Relaxed structures from a DFT study of interstitial H in amorphous In-Ga-Zn oxide (In:Ga:Zn = 10:1:1)

They can include metastable forms and reference structures, such as a clean host or a free molecule. Learned potentials proposed many of the starting structures, and made any amorphous part.

A periodic cell (Ga6HIn60O105Zn6, charge -1), relaxed in HSE06:
178
Lattice="13.3438 0 0 0 13.3438 0 0 0 13.3438" pbc="T T T"
In 8.309 7.029 0.142
O 6.017 0.952 0.233
O 3.359 1.763 0.223
In 11.867 1.492 0.286
O 0.419 2.455 0.318
O 4.191 5.946 0.318
O 6.474 9.156 0.381
Ga 11.156 9.294 0.434
O 6.939 5.517 0.539
O 9.291 8.967 0.464
In 3.413 3.893 0.583
O 8.059 12.095 0.689
O 11.456 11.113 0.793
O 4.202 11.791 0.764
O 1.179 10.582 0.879
O 12.841 5.042 1.099
In 6.658 2.962 1.158
O 10.667 2.871 1.281
Ga 1.794 8.896 1.261
In 5.227 10.232 1.639
In 11.153 6.033 1.686
O 11.679 8.108 1.721
O 3.567 8.958 1.711
In 9.928 12.458 1.687
In 4.768 0.187 1.811
Zn 0.335 3.478 1.908
In 5.347 5.866 2.023
In 13.215 11.692 2.049
O 11.966 0.128 2.123
O 5.073 3.799 2.158
O 9.092 6.841 2.207
O 2.182 4.163 2.325
In 9.333 8.802 2.791
O 6.278 1.331 2.895
O 1.347 8.084 2.907
O 9.462 10.834 2.949
O 3.249 0.935 3.038
In 9.724 2.49 3.038
O 7.916 3.559 3.042
O 5.87 11.901 2.963
O 9.131 0.475 3.062
O 10.52 4.761 3.327
In 1.7 5.967 3.384
O 3.81 6.422 3.378
O 6.668 6.259 3.549
O 12.568 10.369 3.547
O 0.242 2.711 3.679
O 5.464 9.101 3.657
In 8.586 5.462 3.803
O 13.004 6.105 3.805
In 12.742 8.266 3.751
In 3.306 8.701 3.785
O 0.718 12.679 3.779
In 2.551 2.793 3.932
In 7.396 13.117 3.914
In 12.493 0.796 4.159
O 3.203 10.766 4.212
In 6.283 2.848 4.341
O 10.739 8.361 4.341
In 12.219 4.205 4.437
Zn 10.658 10.8 4.423
Ga 6.496 7.825 4.476
In 2.744 12.877 4.451
O 8.102 8.657 4.611
O 11.027 2.327 4.666
In 5.307 10.934 4.79
O 4.395 3.511 4.874
O 1.996 4.798 5.209
O 11.571 12.364 5.183
In 4.002 5.722 5.402
O 2.81 7.523 5.41
In 0.078 11.209 5.373
O 7.14 1.158 5.587
O 7.125 11.735 5.595
O 2.544 1.602 5.667
O 8.914 6.248 5.745
Ga 9.53 8.159 5.75
O 0.24 9.068 5.724
O 4.449 12.657 5.75
O 7.359 3.89 5.893
O 5.734 7.08 5.977
O 12.976 1.137 6.233
O 9.842 10.227 6.169
O 1.719 12.212 6.277
O 12.314 4.476 6.472
O 4.732 9.931 6.561
Zn 0.825 5.155 6.77
In 3.857 2.829 6.867
In 11.402 2.143 6.982
In 8.305 2.235 6.986
In 6.963 5.621 6.955
In 1.882 8.243 7.021
In 5.95 13.279 7.059
O 9.874 0.658 7.184
In 1.341 0.763 7.194
O 4.597 4.814 7.205
O 10.572 7.65 7.192
In 8.041 10.638 7.202
In 3.36 11.316 7.226
In 10.756 12.116 7.16
In 10.475 5.529 7.316
In 12.252 8.753 7.368
O 12.51 10.966 7.39
O 9.958 3.486 7.53
O 0.274 7.058 7.609
O 5.476 1.877 7.697
In 5.394 8.472 7.829
O 7.527 8.777 7.911
O 1.987 10.007 8.221
O 3.442 7.675 8.313
O 2.573 1.978 8.384
O 6.999 12.023 8.413
O 1.863 5.001 8.483
O 8.539 5.642 8.468
O 4.341 12.587 8.513
O 6.08 6.633 8.675
O 9.64 11.105 8.719
O 12.158 1.87 9.03
O 7.796 2.567 8.962
In 4.036 5.818 9.037
O 1.193 12.926 9.009
O 11.568 5.491 9.125
In 0.288 10.968 9.261
O 12.439 9.109 9.441
In 0.277 6.08 9.527
In 5.761 2.745 9.593
Ga 8.339 4.186 9.626
In 7.867 7.414 9.554
O 4.902 9.608 9.613
In 3.1 0.271 9.896
In 2.099 3.377 9.957
In 11.546 3.562 9.989
O 4.064 3.977 9.974
In 2.915 9.117 10.037
Zn 8.551 12.096 9.963
In 5.649 11.669 10.131
In 10.568 9.723 10.174
O 12.057 12.066 10.162
In 13.148 0.587 10.323
O 0.226 4.09 10.447
O 9.685 7.868 10.384
O 6.751 4.393 10.501
O 1.677 7.405 10.512
O 4.796 1.294 10.686
O 9.717 4.386 10.788
Zn 10.744 6.34 10.925
O 1.683 1.509 10.953
O 4.473 6.743 11.037
O 1.306 10.243 11.007
O 7.331 13.081 10.975
O 3.798 12.035 11.083
O 6.876 10.263 11.164
O 12.613 6.458 11.477
O 9.603 11.056 11.494
O 7.166 7.237 11.63
In 0.159 8.461 11.6
In 5.56 8.713 11.703
In 5.809 5.406 12.042
O 11.613 3.09 12.065
O 3.572 9.183 12.139
O 11.766 9.447 12.075
In 11.378 11.999 12.162
O 12.837 0.157 12.336
In 2.783 6.75 12.323
Ga 4.796 1.714 12.424
O 2.102 4.705 12.415
In 0 4.486 12.521
In 2.734 11.189 12.67
In 7.983 0.439 12.78
O 5.254 3.482 12.757
Zn 1.614 1.105 12.933
In 9.783 3.761 12.876
In 8.02 10.433 12.856
O 10.162 0.211 13.116
O 10.044 5.833 13.148
H 1.806 12.792 13.062
O 8.175 2.526 13.171
O 1.251 7.781 13.29

A periodic cell (Ga6HIn60O105Zn6, charge -1), relaxed in r2SCAN:
178
Lattice="13.3438 0 0 0 13.3438 0 0 0 13.3438" pbc="T T T"
O 6.014 0.908 0.229
O 3.343 1.652 0.246
In 8.279 7.069 0.161
In 11.847 1.533 0.29
O 0.392 2.544 0.318
O 4.165 5.896 0.292
O 6.508 9.12 0.397
O 6.931 5.501 0.542
O 9.324 9.012 0.491
Ga 11.197 9.353 0.467
In 3.385 3.837 0.579
O 1.201 10.505 0.727
O 8.076 12.113 0.72
O 11.506 11.17 0.817
O 4.135 11.778 0.761
H 1.288 13.07 0.887
O 12.854 5.098 1.106
In 6.643 2.938 1.172
Ga 1.803 8.839 1.218
O 10.659 2.952 1.276
In 5.24 10.238 1.632
In 11.139 6.066 1.69
O 11.725 8.128 1.708
O 3.582 8.94 1.669
In 9.973 12.495 1.709
In 4.713 0.203 1.804
Zn 0.282 3.518 1.938
In 0.055 11.883 1.936
In 5.329 5.859 2.009
O 11.926 0.226 2.133
O 5.036 3.783 2.162
O 9.073 6.875 2.221
O 2.155 4.179 2.308
In 9.269 8.864 2.781
O 6.27 1.337 2.874
O 1.354 8.102 2.882
O 5.844 11.916 2.941
In 9.721 2.541 3.041
O 7.887 3.584 3.024
O 9.415 10.902 2.982
O 9.135 0.527 3.057
O 3.265 1.002 3.086
O 10.502 4.79 3.341
In 1.677 5.993 3.374
O 3.798 6.436 3.353
O 12.664 10.466 3.432
O 6.635 6.266 3.564
O 5.453 9.124 3.645
O 0.226 2.75 3.703
In 12.744 8.351 3.701
In 8.559 5.476 3.825
O 12.977 6.162 3.821
In 3.294 8.731 3.764
O 0.727 12.775 3.817
In 7.409 13.114 3.882
In 2.527 2.841 3.964
In 12.457 0.833 4.166
O 3.174 10.807 4.188
In 6.265 2.85 4.341
O 10.735 8.488 4.321
Zn 10.702 10.795 4.386
In 12.212 4.26 4.459
Ga 6.48 7.848 4.475
In 2.738 12.945 4.498
O 8.076 8.701 4.616
O 11.001 2.385 4.708
In 5.282 10.961 4.786
O 4.389 3.539 4.901
O 1.983 4.803 5.207
O 11.552 12.373 5.153
In 0.097 11.255 5.325
In 4.012 5.734 5.381
O 2.783 7.517 5.371
O 7.138 1.176 5.567
O 7.109 11.758 5.589
O 2.518 1.65 5.722
O 8.926 6.304 5.747
Ga 9.53 8.227 5.749
O 0.24 9.106 5.687
O 4.44 12.683 5.78
O 7.407 3.925 5.861
O 5.716 7.113 5.981
O 9.846 10.254 6.16
O 12.941 1.102 6.25
O 1.715 12.247 6.315
O 12.327 4.467 6.513
O 4.688 9.932 6.542
Zn 0.848 5.165 6.79
In 3.825 2.866 6.929
In 11.415 2.203 6.984
In 8.322 2.251 6.971
In 6.939 5.634 6.963
In 1.878 8.269 6.986
In 10.768 12.157 7.143
In 5.968 13.304 7.062
O 9.871 0.7 7.17
In 1.309 0.801 7.245
O 4.636 4.84 7.207
O 10.565 7.704 7.198
In 8.049 10.669 7.196
In 10.467 5.579 7.316
In 3.353 11.342 7.259
In 12.26 8.796 7.353
O 12.523 10.998 7.382
O 9.968 3.525 7.634
O 0.271 7.063 7.577
O 5.476 1.9 7.697
In 5.402 8.499 7.824
O 7.54 8.795 7.9
O 1.966 10.018 8.224
O 3.438 7.691 8.291
O 7.002 12.042 8.424
O 2.548 2.003 8.473
O 1.895 5.004 8.503
O 8.532 5.666 8.458
O 4.343 12.598 8.57
O 6.076 6.661 8.691
O 9.649 11.145 8.716
O 12.176 1.879 9.02
O 7.815 2.553 8.964
In 4.02 5.817 9.029
O 1.183 12.946 9.049
O 11.549 5.548 9.132
In 0.284 10.991 9.269
In 0.259 6.083 9.509
O 12.458 9.115 9.45
In 5.787 2.723 9.616
Ga 8.354 4.191 9.6
In 7.881 7.431 9.553
O 4.893 9.646 9.615
In 3.069 0.296 9.929
In 11.504 3.582 9.95
O 4.1 3.966 9.984
In 2.907 9.087 9.998
Zn 8.551 12.126 9.954
In 2.119 3.404 10.121
In 10.574 9.758 10.168
In 5.631 11.72 10.17
O 12.05 12.092 10.172
In 13.148 0.635 10.364
O 0.188 4.088 10.426
O 9.687 7.901 10.411
O 6.777 4.381 10.509
O 1.661 7.394 10.495
O 4.824 1.241 10.684
O 9.704 4.444 10.789
Zn 10.721 6.362 10.976
O 4.48 6.72 11.006
O 1.325 10.242 11.021
O 7.319 13.096 10.97
O 1.695 1.482 11.102
O 6.853 10.289 11.19
O 3.729 12.066 11.175
O 12.599 6.459 11.495
O 9.592 11.09 11.491
O 7.168 7.224 11.629
In 0.144 8.456 11.609
In 5.578 8.689 11.679
O 11.576 3.078 12.038
In 5.797 5.368 12.038
O 3.575 9.08 12.122
O 11.773 9.499 12.085
In 11.397 12.005 12.174
O 2.118 4.62 12.302
In 2.784 6.714 12.283
O 12.902 0.157 12.38
Ga 4.78 1.649 12.426
In 13.312 4.493 12.514
In 2.756 11.019 12.667
In 7.996 0.444 12.786
O 5.217 3.43 12.751
In 9.749 3.798 12.865
In 8.037 10.453 12.867
O 10.178 0.238 13.093
Zn 1.511 1.034 13.126
O 10.035 5.883 13.134
O 8.154 2.536 13.154
O 1.238 7.691 13.283

A periodic cell (Ga6HIn60O105Zn6, charge -1), relaxed in HSE06:
178
Lattice="13.3438 0 0 0 13.3438 0 0 0 13.3438" pbc="T T T"
In 8.296 7.07 0.139
O 5.998 0.923 0.247
O 3.327 1.688 0.24
In 11.838 1.536 0.299
O 0.367 2.545 0.329
O 4.157 5.906 0.309
O 6.489 9.178 0.39
Ga 11.186 9.36 0.45
O 6.917 5.562 0.527
O 9.312 9.007 0.466
In 3.391 3.857 0.584
O 1.238 10.516 0.735
O 8.089 12.122 0.704
O 11.511 11.175 0.785
O 4.141 11.787 0.774
H 1.251 13.057 0.868
O 12.839 5.099 1.093
In 6.633 2.915 1.194
Ga 1.824 8.845 1.224
O 10.63 2.928 1.279
In 11.139 6.068 1.673
O 11.688 8.139 1.713
O 3.595 8.954 1.694
In 5.238 10.254 1.65
In 9.971 12.496 1.706
In 4.72 0.198 1.82
Zn 0.302 3.537 1.936
In 0.056 11.882 1.937
In 5.329 5.864 2.011
O 11.92 0.214 2.143
O 5.053 3.799 2.153
O 9.089 6.875 2.202
O 2.172 4.179 2.324
In 9.321 8.843 2.768
O 6.262 1.352 2.898
O 1.371 8.095 2.882
O 9.475 10.868 2.941
In 9.717 2.517 3.045
O 5.845 11.927 2.961
O 9.111 0.508 3.061
O 3.273 0.984 3.095
O 7.901 3.578 3.055
O 10.515 4.804 3.327
In 1.694 5.99 3.388
O 3.808 6.433 3.371
O 12.704 10.458 3.428
O 6.657 6.279 3.534
O 0.228 2.765 3.702
In 12.764 8.348 3.697
O 5.462 9.134 3.666
In 8.576 5.488 3.796
O 13.002 6.161 3.813
In 3.305 8.734 3.774
O 0.729 12.775 3.821
In 7.389 13.136 3.911
In 2.534 2.834 3.965
In 12.473 0.834 4.167
O 3.197 10.806 4.195
O 10.765 8.506 4.327
In 6.27 2.861 4.363
In 12.206 4.261 4.447
Zn 10.701 10.791 4.392
Ga 6.496 7.844 4.463
In 2.741 12.928 4.495
O 8.107 8.67 4.583
O 11.013 2.372 4.681
In 5.287 10.961 4.804
O 4.39 3.531 4.897
O 1.995 4.82 5.213
O 11.568 12.36 5.165
In 0.096 11.245 5.325
In 4.009 5.739 5.392
O 2.814 7.544 5.391
O 7.127 1.177 5.595
O 7.106 11.758 5.595
O 2.522 1.65 5.714
O 8.928 6.286 5.731
Ga 9.546 8.215 5.731
O 0.241 9.104 5.697
O 4.435 12.675 5.796
O 7.366 3.911 5.901
O 5.738 7.101 5.969
O 12.953 1.136 6.249
O 9.816 10.255 6.165
O 1.718 12.233 6.306
O 12.315 4.499 6.484
O 4.703 9.944 6.566
Zn 0.835 5.169 6.785
In 3.823 2.864 6.918
In 6.964 5.646 6.949
In 11.4 2.172 6.988
In 8.318 2.251 6.979
In 1.881 8.264 6.996
In 10.757 12.129 7.138
In 5.949 13.303 7.078
O 9.873 0.678 7.165
In 1.317 0.785 7.223
O 4.592 4.837 7.203
O 10.589 7.68 7.163
In 8.036 10.671 7.213
In 10.474 5.561 7.311
In 3.35 11.335 7.261
In 12.267 8.785 7.356
O 12.516 10.989 7.382
O 9.96 3.512 7.561
O 0.282 7.077 7.601
O 5.44 1.882 7.717
In 5.391 8.491 7.829
O 7.516 8.81 7.92
O 1.976 10.008 8.223
O 3.44 7.679 8.3
O 2.534 1.991 8.448
O 6.985 12.046 8.426
O 1.866 4.998 8.508
O 8.536 5.663 8.46
O 4.326 12.579 8.583
O 6.081 6.651 8.67
O 9.643 11.141 8.721
O 12.141 1.876 9.04
O 7.79 2.576 8.952
In 4.029 5.811 9.03
O 1.181 12.94 9.034
O 11.558 5.512 9.124
In 0.286 10.979 9.266
O 12.444 9.127 9.438
In 0.265 6.073 9.517
In 7.874 7.434 9.542
In 5.767 2.729 9.614
Ga 8.331 4.2 9.611
O 4.889 9.628 9.628
In 3.068 0.293 9.928
In 11.515 3.576 9.983
O 4.073 3.96 9.962
In 2.909 9.073 10.005
Zn 8.541 12.118 9.967
In 2.103 3.387 10.071
In 10.579 9.754 10.178
In 5.619 11.71 10.169
O 12.072 12.079 10.189
In 13.148 0.621 10.342
O 0.196 4.078 10.445
O 9.689 7.898 10.37
O 6.754 4.383 10.514
O 1.666 7.388 10.504
O 4.803 1.266 10.695
O 9.697 4.415 10.784
Zn 10.732 6.364 10.932
O 4.478 6.704 11.017
O 1.334 10.225 11.006
O 7.32 13.103 10.984
O 1.687 1.476 11.07
O 6.845 10.315 11.196
O 3.731 12.079 11.186
O 12.606 6.457 11.475
O 9.603 11.081 11.496
O 7.17 7.26 11.614
In 0.159 8.45 11.612
In 5.584 8.709 11.688
In 5.797 5.378 12.048
O 11.57 3.103 12.06
O 3.591 9.093 12.12
O 11.776 9.454 12.077
In 11.382 12.036 12.17
O 2.106 4.634 12.342
In 2.782 6.697 12.285
O 12.867 0.195 12.354
Ga 4.769 1.672 12.437
In 13.317 4.49 12.52
In 2.78 11.014 12.67
In 7.984 0.452 12.791
O 5.219 3.446 12.763
In 9.742 3.789 12.87
In 8.031 10.465 12.867
O 10.168 0.246 13.101
Zn 1.502 1.068 13.109
O 10.022 5.863 13.136
O 8.143 2.538 13.18
O 1.263 7.712 13.276
